Relaxed point defects in Ni5Pd (Cmmm)

Each is one defect in a periodic cell, named by the atoms that it adds and removes. Nearby atoms may have rearranged, and its site needn't be the most stable one. Unless it was free, the lattice is the bulk crystal's, which may come from another functional.

One interstitial H atom (HNi30Pd6, net moment 24.1 μB), relaxed in r2SCAN with the lattice free:
37
Lattice="3.5854 0 7.1417 -1.7848 -5.3462 7.1378 1.7848 -5.3462 -7.1378" pbc="T T T"
Ni 1.786 -5.344 -3.567
Ni 1.786 -7.183 -1.777
Pd 3.571 -5.337 -1.776
Ni 1.792 -3.509 -1.773
Ni 1.789 -8.851 0.003
Ni 0.003 -7.178 -0.002
Ni 1.789 -5.347 0.003
Ni 5.368 -5.343 0.003
Ni 1.789 -1.834 0.003
Ni 0.006 -8.855 1.773
Ni 1.792 -7.183 1.783
Pd 0.007 -5.337 1.781
Pd 3.58 -5.344 1.787
Ni 1.786 -3.509 1.778
Ni -0.001 -1.837 1.783
Ni 1.792 -8.852 3.571
Ni 0.036 -7.181 3.571
Ni 3.582 -7.18 3.574
Ni 1.792 -5.344 3.572
Ni 0.001 -3.506 3.572
Ni 3.582 -3.533 3.574
Ni 1.757 -1.835 3.572
Ni 3.583 -8.85 5.36
Ni 1.794 -7.183 5.36
Pd 0.01 -5.337 5.362
Pd 3.583 -5.344 5.36
Ni 1.788 -3.509 5.371
Ni 3.582 -1.836 5.393
Ni 1.796 -8.856 7.14
Ni 1.796 -5.343 7.144
Ni 3.582 -3.509 7.145
Ni 1.79 -1.832 7.145
Ni 1.796 -7.182 8.892
Pd -0.001 -5.337 8.919
Ni 1.796 -3.504 8.925
H 1.797 -7.084 10.711
Ni 1.797 -5.298 10.711
